Relaxed structures from a DFT study of an adlayer of hfac on Ir(211)

They can include metastable forms and reference structures, such as a clean host or a free molecule. Learned potentials proposed many of the starting structures, and made any amorphous part.

A slab (C30F36H6Ir120O12), relaxed in rev-vdW-DF2 with the first 60 atoms held:
204
Lattice="13.643 0 0 -2.7286 13.3674 0 0 0 30" pbc="T T F"
Ir 6.822 0 6
Ir -0.273 1.337 6
Ir 6.276 2.674 6
Ir -0.819 4.01 6
Ir 5.73 5.347 6
Ir -1.364 6.684 6
Ir 5.184 8.02 6
Ir -1.91 9.357 6
Ir 4.639 10.694 6
Ir -2.456 12.031 6
Ir 2.183 0.446 6.788
Ir 8.732 1.782 6.788
Ir 1.637 3.119 6.788
Ir 8.186 4.456 6.788
Ir 1.091 5.792 6.788
Ir 7.64 7.129 6.788
Ir 0.546 8.466 6.788
Ir 7.094 9.803 6.788
Ir 0 11.139 6.788
Ir 6.549 12.476 6.788
Ir 11.187 0.891 7.575
Ir 4.093 2.228 7.575
Ir 10.642 3.565 7.575
Ir 3.547 4.901 7.575
Ir 10.096 6.238 7.575
Ir 3.002 7.575 7.575
Ir 9.55 8.912 7.575
Ir 2.456 10.248 7.575
Ir 9.004 11.585 7.575
Ir 1.91 12.922 7.575
Ir 0 0 8.363
Ir 6.549 1.337 8.363
Ir -0.546 2.674 8.363
Ir 6.003 4.01 8.363
Ir -1.091 5.347 8.363
Ir 5.457 6.684 8.363
Ir -1.637 8.02 8.363
Ir 4.912 9.357 8.363
Ir -2.183 10.694 8.363
Ir 4.366 12.031 8.363
Ir 9.004 0.446 9.151
Ir 1.91 1.782 9.151
Ir 8.459 3.119 9.151
Ir 1.364 4.456 9.151
Ir 7.913 5.792 9.151
Ir 0.819 7.129 9.151
Ir 7.367 8.466 9.151
Ir 0.273 9.803 9.151
Ir 6.822 11.139 9.151
Ir -0.273 12.476 9.151
Ir 4.366 0.891 9.938
Ir 10.914 2.228 9.938
Ir 3.82 3.565 9.938
Ir 10.369 4.901 9.938
Ir 3.274 6.238 9.938
Ir 9.823 7.575 9.938
Ir 2.729 8.912 9.938
Ir 9.277 10.248 9.938
Ir 2.183 11.585 9.938
Ir 8.732 12.922 9.938
Ir 13.333 1.331 10.705
Ir 6.25 2.666 10.7
Ir 12.789 4.005 10.711
Ir 5.709 5.346 10.698
Ir 12.248 6.679 10.708
Ir 5.144 8.037 10.733
Ir 11.721 9.347 10.703
Ir 4.609 10.682 10.736
Ir 11.182 12.023 10.688
Ir 4.053 13.359 10.732
Ir 1.61 3.106 11.448
Ir 8.171 4.451 11.443
Ir -0.006 11.138 11.448
Ir 6.526 12.466 11.442
Ir 2.148 0.434 11.465
Ir 8.709 1.772 11.452
Ir 1.052 5.796 11.472
Ir 7.591 7.141 11.477
Ir 0.522 8.443 11.504
Ir 7.059 9.791 11.511
Ir 3.547 4.917 12.249
Ir 11.208 0.893 12.323
Ir 4.101 2.227 12.305
Ir 10.642 3.563 12.318
Ir 10.092 6.255 12.311
Ir 2.991 7.581 12.332
Ir 9.557 8.907 12.291
Ir 2.459 10.251 12.319
Ir 8.994 11.584 12.254
Ir 1.916 12.945 12.347
Ir 4.41 12.06 13.039
Ir 6.567 1.351 13.115
Ir -0.54 2.676 13.093
Ir 6.021 4.01 13.08
Ir 12.54 5.332 13.095
Ir 5.454 6.667 13.074
Ir -1.621 8.025 13.099
Ir -2.172 10.708 13.064
Ir 10.906 13.364 13.083
Ir 4.932 9.32 13.346
Ir 1.334 4.426 13.746
Ir 9.053 0.478 13.764
Ir 1.854 1.778 13.758
Ir 8.44 3.117 13.752
Ir 7.894 5.766 13.752
Ir 7.383 8.431 13.828
Ir 0.221 9.828 13.759
Ir -0.291 12.465 13.769
Ir 0.786 7.074 13.858
Ir 6.765 11.183 13.868
Ir 3.797 3.576 14.532
Ir 3.269 6.213 14.545
Ir 9.833 7.566 14.536
Ir 9.319 10.241 14.535
Ir 4.23 0.897 14.573
Ir 10.272 4.892 14.551
Ir 2.546 8.884 14.577
Ir 8.694 12.88 14.553
Ir 10.827 2.218 14.712
Ir 1.971 11.547 14.725
O 4.212 11.849 15.054
C 5.379 11.137 15.464
H 12.097 6.144 15.594
C 4.978 9.654 15.564
O 6.866 8.184 15.832
O 0.788 6.706 15.994
O 12.444 2.182 16.096
H 4.009 9.676 16.094
C 4.514 4.538 16.303
O 4.198 5.853 16.282
C 5.833 8.721 16.291
C 9.973 11.202 16.294
O 9.49 12.467 16.348
F 6.84 5.131 16.398
F -1.621 9.979 16.385
F -1.486 12.168 16.398
O 9.585 2.153 16.507
F 6.315 3.007 16.523
O 3.864 1.202 16.626
C 3.443 3.563 16.592
O 10.232 4.947 16.615
C 12.337 5.925 16.646
O 9.886 7.786 16.622
O 1.973 8.95 16.608
C 9.088 10.051 16.593
F 5.537 13.173 16.663
C 5.915 4.256 16.846
C -2.239 11.114 16.795
C 1.609 11.336 16.845
C 5.721 11.85 16.789
C 0.028 6.214 16.891
H 2.529 4.043 16.953
H 8.142 10.366 17.023
H 0.622 11.804 17.044
F 1.094 1.788 17.175
C 3.656 2.269 17.23
C 9.52 8.819 17.227
O 3.051 13.229 17.206
C 12.369 1.763 17.299
C 11.245 5.349 17.294
C 1.519 9.912 17.262
F 6.976 11.699 17.255
C 9.967 1.794 17.662
C 2.524 12.266 17.688
C 5.554 8.347 17.772
F 4.916 11.377 17.782
C 0.066 1.514 18.009
C 11.259 1.514 18.085
F 2.064 6.254 18.141
F 6.005 7.129 18.074
F 4.246 8.419 18.072
F -0.27 8.603 18.103
F -2.22 11.101 18.148
F 5.911 4.35 18.2
F 0.86 4.438 18.154
C 0.804 5.801 18.159
F 0.167 0.234 18.411
F 7.671 1.905 18.387
C 0.732 9.42 18.516
F 6.22 9.228 18.567
C 8.906 1.628 18.784
C 3.605 2.162 18.776
C 11.04 5.181 18.813
C 9.452 8.745 18.772
H 11.415 1.174 19.107
F 0.181 2.265 19.121
F 9.764 4.874 19.079
F 8.954 0.348 19.241
F 2.816 1.148 19.177
F 4.851 1.928 19.237
F 8.817 7.63 19.173
F 0.173 10.428 19.199
C 2.704 12.073 19.239
F 3.156 3.302 19.328
F 11.828 4.186 19.293
F 0.236 6.173 19.311
F 1.513 8.709 19.341
F 10.696 8.75 19.289
F 8.8 9.815 19.273
F 11.343 6.302 19.485
F 2.991 10.781 19.532
F 3.695 12.836 19.699
F 9.208 2.418 19.84
F 1.579 12.42 19.896

A slab (C30F36H6Ir120O12), relaxed in rev-vdW-DF2 with the first 60 atoms held:
204
Lattice="13.643 0 0 -2.7286 13.3674 0 0 0 30" pbc="T T F"
Ir 6.822 0 6
Ir -0.273 1.337 6
Ir 6.276 2.674 6
Ir -0.819 4.01 6
Ir 5.73 5.347 6
Ir -1.364 6.684 6
Ir 5.184 8.02 6
Ir -1.91 9.357 6
Ir 4.639 10.694 6
Ir -2.456 12.031 6
Ir 2.183 0.446 6.788
Ir 8.732 1.782 6.788
Ir 1.637 3.119 6.788
Ir 8.186 4.456 6.788
Ir 1.091 5.792 6.788
Ir 7.64 7.129 6.788
Ir 0.546 8.466 6.788
Ir 7.094 9.803 6.788
Ir 0 11.139 6.788
Ir 6.549 12.476 6.788
Ir 11.187 0.891 7.575
Ir 4.093 2.228 7.575
Ir 10.642 3.565 7.575
Ir 3.547 4.901 7.575
Ir 10.096 6.238 7.575
Ir 3.002 7.575 7.575
Ir 9.55 8.912 7.575
Ir 2.456 10.248 7.575
Ir 9.004 11.585 7.575
Ir 1.91 12.922 7.575
Ir 0 0 8.363
Ir 6.549 1.337 8.363
Ir -0.546 2.674 8.363
Ir 6.003 4.01 8.363
Ir -1.091 5.347 8.363
Ir 5.457 6.684 8.363
Ir -1.637 8.02 8.363
Ir 4.912 9.357 8.363
Ir -2.183 10.694 8.363
Ir 4.366 12.031 8.363
Ir 9.004 0.446 9.151
Ir 1.91 1.782 9.151
Ir 8.459 3.119 9.151
Ir 1.364 4.456 9.151
Ir 7.913 5.792 9.151
Ir 0.819 7.129 9.151
Ir 7.367 8.466 9.151
Ir 0.273 9.803 9.151
Ir 6.822 11.139 9.151
Ir -0.273 12.476 9.151
Ir 4.366 0.891 9.938
Ir 10.914 2.228 9.938
Ir 3.82 3.565 9.938
Ir 10.369 4.901 9.938
Ir 3.274 6.238 9.938
Ir 9.823 7.575 9.938
Ir 2.729 8.912 9.938
Ir 9.277 10.248 9.938
Ir 2.183 11.585 9.938
Ir 8.732 12.922 9.938
Ir 13.331 1.332 10.715
Ir 6.247 2.669 10.704
Ir 12.793 4.004 10.719
Ir 5.704 5.339 10.696
Ir 12.244 6.677 10.721
Ir 5.15 8.018 10.7
Ir 11.714 9.345 10.721
Ir 4.606 10.685 10.706
Ir 11.168 12.016 10.708
Ir 4.064 13.36 10.705
Ir 8.707 1.773 11.45
Ir 8.17 4.452 11.45
Ir 7.06 9.794 11.448
Ir 6.526 12.472 11.437
Ir 2.15 0.437 11.454
Ir 1.608 3.103 11.457
Ir 1.053 5.796 11.489
Ir 7.604 7.123 11.453
Ir 0.519 8.44 11.507
Ir -0.008 11.122 11.46
Ir 11.198 0.896 12.327
Ir 4.097 2.235 12.31
Ir 10.651 3.573 12.33
Ir 3.544 4.907 12.256
Ir 10.099 6.263 12.339
Ir 2.987 7.58 12.319
Ir 9.561 8.909 12.303
Ir 2.462 10.229 12.335
Ir 9.018 11.586 12.261
Ir 1.915 12.93 12.277
Ir 0.004 0.002 13.105
Ir 6.569 1.35 13.09
Ir -0.54 2.672 13.099
Ir 6.007 4.018 13.082
Ir -1.085 5.338 13.112
Ir 5.458 6.682 13.069
Ir -1.628 8.021 13.131
Ir 4.921 9.369 13.116
Ir -2.147 10.694 13.116
Ir 4.368 12.039 13.087
Ir 8.429 3.115 13.743
Ir 7.315 8.453 13.742
Ir 6.773 11.139 13.743
Ir 9.001 0.422 13.752
Ir 1.911 1.758 13.779
Ir 1.351 4.421 13.761
Ir 7.865 5.791 13.759
Ir 0.264 9.785 13.796
Ir -0.307 12.485 13.757
Ir 0.811 7.113 13.901
Ir 3.272 6.193 14.527
Ir 9.221 10.236 14.547
Ir 8.639 12.859 14.548
Ir 4.348 0.9 14.552
Ir 3.802 3.567 14.591
Ir 10.236 4.891 14.562
Ir 9.704 7.58 14.564
Ir 2.784 8.92 14.604
Ir 2.121 11.6 14.57
Ir 10.781 2.196 14.687
H 12.099 6.11 15.562
O 5.513 0.541 16.147
O 12.341 2.283 16.08
O 0.727 6.915 16.05
F 5.743 8.303 16.192
O 4.128 5.928 16.286
O 9.489 2.03 16.414
C 4.468 4.618 16.384
F 6.752 5.332 16.37
C 9.732 11.176 16.384
F -1.614 11.845 16.44
O 9.317 12.467 16.39
C 2.834 12.57 16.351
F 6.357 3.183 16.531
F 4.58 10.924 16.48
F 5.168 13.004 16.543
O 10.231 4.936 16.62
C 12.293 6.01 16.641
O 3.13 8.665 16.559
C 8.728 10.108 16.581
C 1.561 11.887 16.592
C 3.406 3.669 16.66
O 9.488 7.82 16.658
H 0.768 12.646 16.671
H 2.456 4.187 16.853
C 5.903 4.404 16.873
C -0.056 6.426 16.931
F 11.578 9.749 16.87
H 7.754 10.504 16.897
C 4.195 12.143 16.917
C 11.118 11.014 16.998
O 3.258 1.33 17.13
O 0.704 9.7 17.115
C 9.074 8.846 17.239
C 12.266 1.92 17.303
C 11.209 5.429 17.297
C 3.453 2.458 17.525
F 0.746 2.93 17.549
C 5.376 8.38 17.499
C 1.091 10.785 17.483
C 9.862 1.735 17.591
C 3.857 8.567 17.636
F 0.633 0.756 17.742
C -0.015 1.903 18.008
F 6.067 9.421 18.024
C 11.162 1.566 18.058
F 5.798 7.261 18.102
F 7.528 1.656 18.213
F 5.969 4.505 18.219
F 1.951 6.143 18.164
C 0.619 6.276 18.314
F 11.07 11.305 18.318
F 4.176 12.104 18.264
C 8.77 1.618 18.689
C 10.951 5.342 18.817
C 8.988 8.787 18.79
H 2.196 8.636 18.906
C 3.281 8.584 18.883
F 0.185 5.181 18.967
C 0.839 11.204 18.98
F 0.161 12.374 19.022
H 11.31 1.292 19.099
C 3.631 2.65 19.07
F 9.633 5.373 19.059
F 0.373 7.353 19.082
F 8.267 7.745 19.211
F -0.125 2.029 19.34
F 11.433 4.179 19.321
F 10.243 8.676 19.278
F 8.455 9.923 19.275
F 8.946 0.458 19.366
F 4.862 2.228 19.422
F 3.484 3.937 19.436
F 11.527 6.357 19.479
F 8.916 2.634 19.57
F 0.114 10.272 19.608
F 2.001 11.373 19.645
F 2.726 1.913 19.733
C 3.954 8.438 20.167
O 5.14 8.552 20.421
F 2.567 6.759 21.153
C 2.988 8.042 21.334
F 1.884 8.83 21.369
F 3.596 8.118 22.52

A slab (C30F36H6Ir120O12), relaxed in rev-vdW-DF2 with the first 60 atoms held:
204
Lattice="13.643 0 0 -2.7286 13.3674 0 0 0 30" pbc="T T F"
Ir 6.822 0 6
Ir -0.273 1.337 6
Ir 6.276 2.674 6
Ir -0.819 4.01 6
Ir 5.73 5.347 6
Ir -1.364 6.684 6
Ir 5.184 8.02 6
Ir -1.91 9.357 6
Ir 4.639 10.694 6
Ir -2.456 12.031 6
Ir 2.183 0.446 6.788
Ir 8.732 1.782 6.788
Ir 1.637 3.119 6.788
Ir 8.186 4.456 6.788
Ir 1.091 5.792 6.788
Ir 7.64 7.129 6.788
Ir 0.546 8.466 6.788
Ir 7.094 9.803 6.788
Ir 0 11.139 6.788
Ir 6.549 12.476 6.788
Ir 11.187 0.891 7.575
Ir 4.093 2.228 7.575
Ir 10.642 3.565 7.575
Ir 3.547 4.901 7.575
Ir 10.096 6.238 7.575
Ir 3.002 7.575 7.575
Ir 9.55 8.912 7.575
Ir 2.456 10.248 7.575
Ir 9.004 11.585 7.575
Ir 1.91 12.922 7.575
Ir 0 0 8.363
Ir 6.549 1.337 8.363
Ir -0.546 2.674 8.363
Ir 6.003 4.01 8.363
Ir -1.091 5.347 8.363
Ir 5.457 6.684 8.363
Ir -1.637 8.02 8.363
Ir 4.912 9.357 8.363
Ir -2.183 10.694 8.363
Ir 4.366 12.031 8.363
Ir 9.004 0.446 9.151
Ir 1.91 1.782 9.151
Ir 8.459 3.119 9.151
Ir 1.364 4.456 9.151
Ir 7.913 5.792 9.151
Ir 0.819 7.129 9.151
Ir 7.367 8.466 9.151
Ir 0.273 9.803 9.151
Ir 6.822 11.139 9.151
Ir -0.273 12.476 9.151
Ir 4.366 0.891 9.938
Ir 10.914 2.228 9.938
Ir 3.82 3.565 9.938
Ir 10.369 4.901 9.938
Ir 3.274 6.238 9.938
Ir 9.823 7.575 9.938
Ir 2.729 8.912 9.938
Ir 9.277 10.248 9.938
Ir 2.183 11.585 9.938
Ir 8.732 12.922 9.938
Ir 13.331 1.337 10.71
Ir 6.247 2.67 10.704
Ir 12.793 4.006 10.716
Ir 5.704 5.337 10.695
Ir 12.245 6.676 10.719
Ir 5.143 8.015 10.712
Ir 11.715 9.343 10.715
Ir 4.604 10.686 10.697
Ir 11.165 12.018 10.7
Ir 4.064 13.364 10.705
Ir 2.149 0.436 11.445
Ir 7.056 9.795 11.447
Ir -0.011 11.122 11.45
Ir 6.525 12.474 11.434
Ir 8.704 1.774 11.451
Ir 1.612 3.11 11.458
Ir 8.169 4.453 11.451
Ir 1.058 5.797 11.498
Ir 7.597 7.127 11.459
Ir 0.529 8.428 11.498
Ir 11.198 0.903 12.325
Ir 4.096 2.218 12.297
Ir 10.649 3.577 12.326
Ir 3.544 4.921 12.287
Ir 10.097 6.266 12.338
Ir 9.565 8.907 12.302
Ir 2.46 10.213 12.305
Ir 9.01 11.589 12.251
Ir 1.915 12.941 12.276
Ir 2.995 7.567 12.374
Ir 13.641 0.001 13.091
Ir 6.563 1.351 13.097
Ir -0.539 2.683 13.093
Ir 6.007 4.016 13.086
Ir -1.089 5.337 13.118
Ir 5.464 6.676 13.083
Ir -1.623 8.023 13.127
Ir 4.919 9.376 13.094
Ir -2.16 10.706 13.088
Ir 4.378 12.033 13.076
Ir 8.428 3.113 13.74
Ir 7.324 8.454 13.739
Ir 6.782 11.147 13.739
Ir -0.314 12.487 13.74
Ir 9.002 0.423 13.751
Ir 1.897 1.744 13.759
Ir 1.34 4.429 13.768
Ir 7.867 5.795 13.762
Ir 0.257 9.78 13.759
Ir 0.796 7.1 13.912
Ir 9.253 10.247 14.539
Ir 2.143 11.595 14.502
Ir 8.65 12.865 14.54
Ir 4.354 0.894 14.59
Ir 3.775 3.524 14.56
Ir 10.232 4.893 14.559
Ir 3.366 6.177 14.639
Ir 9.718 7.588 14.566
Ir 10.782 2.202 14.679
Ir 2.649 9.011 14.673
H 12.008 6.191 15.581
O 3.978 8.057 15.998
O 5.747 0.372 16.066
O 12.366 2.201 16.057
O 0.71 6.827 16.085
F 6.34 8.908 16.12
C 3.001 12.423 16.229
C 9.9 11.2 16.315
F -1.413 11.817 16.313
O 9.496 12.497 16.325
O 9.513 2.118 16.416
C 4.447 4.305 16.41
F 6.807 4.718 16.433
O 4.175 5.617 16.369
C 3.318 3.398 16.616
O 10.15 4.968 16.619
C 12.224 6.009 16.645
C 8.881 10.162 16.596
C 1.695 11.738 16.551
F 5.371 12.57 16.59
O 3.461 1.031 16.732
O 9.61 7.869 16.684
O 1.814 9.345 16.727
F 4.45 10.607 16.738
F -1.898 9.746 16.773
H 2.401 3.92 16.908
C -0.1 6.316 16.933
C 11.302 11.022 16.891
H 0.946 12.452 16.89
F 0.803 0.844 17.008
F 6.114 2.725 16.973
C 5.811 4.034 17.029
H 7.947 10.6 16.969
C 4.248 11.921 16.959
C 4.45 8.004 17.229
C 1.557 10.47 17.204
C 12.282 1.758 17.252
C 3.432 2.115 17.308
C 11.128 5.441 17.302
C 5.956 8.28 17.28
C 9.245 8.914 17.264
F 6.713 7.179 17.372
C 9.883 1.858 17.604
C 0.013 1.501 17.873
C 11.166 1.549 18.044
F 0.63 2.684 18.147
F 1.839 5.565 18.061
F 11.29 11.339 18.207
F 5.779 4.413 18.331
C 0.568 5.98 18.279
H 2.687 7.665 18.313
F 6.292 9.142 18.265
F 4.093 12.076 18.295
F 7.731 1.164 18.396
C 3.767 7.72 18.378
C 8.766 1.969 18.671
F 8.319 3.237 18.714
C 1.024 10.493 18.664
C 10.836 5.399 18.819
C 9.251 8.928 18.823
C 3.505 2.063 18.866
F -0.055 4.995 18.94
F 0.059 9.583 18.858
F -0.063 0.799 19.014
F 9.53 5.591 19.03
F 0.531 11.705 18.992
H 11.31 1.243 19.076
F 0.614 7.061 19.077
F 4.767 1.74 19.218
F 10.53 8.805 19.243
F 11.159 4.188 19.345
F 8.782 10.115 19.271
F 2.684 1.118 19.355
F 3.19 3.246 19.414
F 8.525 7.954 19.365
F 11.513 6.346 19.49
F 2.055 10.226 19.491
C 4.397 7.362 19.652
F 9.226 1.645 19.899
O 5.583 7.173 19.853
F 2.834 5.881 20.702
C 3.43 7.096 20.854
F 2.449 8.024 20.949
F 4.104 7.084 22.009

A slab (C30F36H6Ir120O12), relaxed in rev-vdW-DF2 with the first 60 atoms held:
204
Lattice="13.643 0 0 -2.7286 13.3674 0 0 0 30" pbc="T T F"
Ir 6.822 0 6
Ir -0.273 1.337 6
Ir 6.276 2.674 6
Ir -0.819 4.01 6
Ir 5.73 5.347 6
Ir -1.364 6.684 6
Ir 5.184 8.02 6
Ir -1.91 9.357 6
Ir 4.639 10.694 6
Ir -2.456 12.031 6
Ir 2.183 0.446 6.788
Ir 8.732 1.782 6.788
Ir 1.637 3.119 6.788
Ir 8.186 4.456 6.788
Ir 1.091 5.792 6.788
Ir 7.64 7.129 6.788
Ir 0.546 8.466 6.788
Ir 7.094 9.803 6.788
Ir 0 11.139 6.788
Ir 6.549 12.476 6.788
Ir 11.187 0.891 7.575
Ir 4.093 2.228 7.575
Ir 10.642 3.565 7.575
Ir 3.547 4.901 7.575
Ir 10.096 6.238 7.575
Ir 3.002 7.575 7.575
Ir 9.55 8.912 7.575
Ir 2.456 10.248 7.575
Ir 9.004 11.585 7.575
Ir 1.91 12.922 7.575
Ir 0 0 8.363
Ir 6.549 1.337 8.363
Ir -0.546 2.674 8.363
Ir 6.003 4.01 8.363
Ir -1.091 5.347 8.363
Ir 5.457 6.684 8.363
Ir -1.637 8.02 8.363
Ir 4.912 9.357 8.363
Ir -2.183 10.694 8.363
Ir 4.366 12.031 8.363
Ir 9.004 0.446 9.151
Ir 1.91 1.782 9.151
Ir 8.459 3.119 9.151
Ir 1.364 4.456 9.151
Ir 7.913 5.792 9.151
Ir 0.819 7.129 9.151
Ir 7.367 8.466 9.151
Ir 0.273 9.803 9.151
Ir 6.822 11.139 9.151
Ir -0.273 12.476 9.151
Ir 4.366 0.891 9.938
Ir 10.914 2.228 9.938
Ir 3.82 3.565 9.938
Ir 10.369 4.901 9.938
Ir 3.274 6.238 9.938
Ir 9.823 7.575 9.938
Ir 2.729 8.912 9.938
Ir 9.277 10.248 9.938
Ir 2.183 11.585 9.938
Ir 8.732 12.922 9.938
Ir 13.331 1.332 10.714
Ir 6.246 2.669 10.704
Ir 12.793 4.004 10.718
Ir 5.704 5.339 10.696
Ir 12.244 6.677 10.721
Ir 5.15 8.019 10.7
Ir 11.714 9.345 10.721
Ir 4.606 10.685 10.706
Ir 11.168 12.016 10.708
Ir 4.063 13.36 10.705
Ir 8.706 1.773 11.45
Ir 8.17 4.452 11.45
Ir 7.06 9.794 11.448
Ir 6.526 12.472 11.437
Ir 2.15 0.437 11.454
Ir 1.607 3.103 11.457
Ir 1.052 5.796 11.489
Ir 7.604 7.123 11.453
Ir 0.518 8.44 11.507
Ir -0.008 11.122 11.46
Ir 11.198 0.896 12.327
Ir 4.097 2.235 12.31
Ir 10.651 3.573 12.33
Ir 3.544 4.907 12.256
Ir 10.099 6.263 12.339
Ir 2.986 7.58 12.318
Ir 9.561 8.91 12.303
Ir 2.462 10.228 12.334
Ir 9.018 11.587 12.261
Ir 1.915 12.93 12.277
Ir 0.003 0.002 13.106
Ir 6.569 1.35 13.09
Ir -0.541 2.672 13.098
Ir 6.006 4.019 13.082
Ir -1.085 5.337 13.112
Ir 5.457 6.682 13.069
Ir -1.629 8.021 13.131
Ir 4.92 9.369 13.116
Ir -2.148 10.694 13.116
Ir 4.367 12.039 13.087
Ir 8.428 3.116 13.742
Ir 7.314 8.453 13.742
Ir 6.773 11.139 13.743
Ir 9 0.422 13.752
Ir 1.91 1.759 13.779
Ir 1.35 4.421 13.761
Ir 7.864 5.79 13.759
Ir 0.263 9.785 13.796
Ir -0.308 12.485 13.757
Ir 0.809 7.113 13.902
Ir 3.27 6.194 14.526
Ir 9.22 10.237 14.547
Ir 8.638 12.859 14.547
Ir 4.347 0.9 14.552
Ir 3.801 3.568 14.592
Ir 10.235 4.891 14.562
Ir 9.703 7.58 14.564
Ir 2.783 8.919 14.604
Ir 2.119 11.599 14.569
Ir 10.779 2.196 14.686
H 12.095 6.106 15.563
O 5.509 0.54 16.149
O 12.342 2.282 16.076
O 0.723 6.914 16.051
F 5.736 8.3 16.195
O 4.125 5.931 16.287
O 9.487 2.029 16.414
C 4.465 4.621 16.384
F 6.749 5.337 16.369
C 9.725 11.175 16.385
F -1.62 11.841 16.438
O 9.31 12.467 16.391
C 2.83 12.569 16.352
F 6.356 3.187 16.526
F 4.582 10.927 16.468
O 10.228 4.934 16.621
C 12.289 6.007 16.642
O 3.123 8.669 16.561
C 8.721 10.107 16.58
C 1.556 11.885 16.589
F 5.162 13.009 16.55
C 3.404 3.671 16.66
O 9.48 7.818 16.657
H 0.764 12.646 16.668
H 2.454 4.188 16.85
C 5.901 4.406 16.871
C -0.059 6.425 16.932
F 11.568 9.746 16.874
H 7.746 10.502 16.892
C 4.191 12.141 16.916
C 11.11 11.013 16.998
O 3.259 1.332 17.135
O 0.688 9.703 17.109
C 9.067 8.845 17.238
C 12.265 1.924 17.301
C 11.205 5.426 17.299
C 3.453 2.461 17.527
C 5.369 8.379 17.501
C 1.081 10.784 17.479
C 9.86 1.742 17.592
F 0.744 2.936 17.552
C 3.849 8.567 17.638
F 0.636 0.759 17.714
C -0.014 1.901 18
F 6.059 9.422 18.026
C 11.162 1.579 18.059
F 5.79 7.261 18.107
F 7.528 1.671 18.218
F 5.969 4.506 18.217
F 1.946 6.141 18.166
C 0.614 6.275 18.315
F 11.063 11.307 18.318
F 4.172 12.089 18.262
C 8.77 1.619 18.691
C 10.947 5.341 18.819
C 8.982 8.787 18.788
H 2.188 8.637 18.907
C 3.273 8.583 18.884
F 0.18 5.181 18.97
C 0.83 11.203 18.977
F 0.148 12.371 19.018
H 11.311 1.311 19.101
C 3.631 2.657 19.071
F 9.628 5.369 19.06
F 0.368 7.354 19.081
F 8.262 7.744 19.211
F -0.118 2.007 19.334
F 11.43 4.181 19.327
F 10.237 8.677 19.277
F 8.447 9.923 19.274
F 8.94 0.449 19.352
F 4.862 2.235 19.426
F 3.483 3.945 19.434
F 11.52 6.359 19.478
F 8.925 2.621 19.586
F 0.108 10.269 19.606
F 1.991 11.377 19.64
F 2.724 1.922 19.736
C 3.945 8.435 20.169
O 5.131 8.547 20.423
F 2.541 6.765 21.149
C 2.978 8.042 21.336
F 1.883 8.843 21.377
F 3.59 8.104 22.521
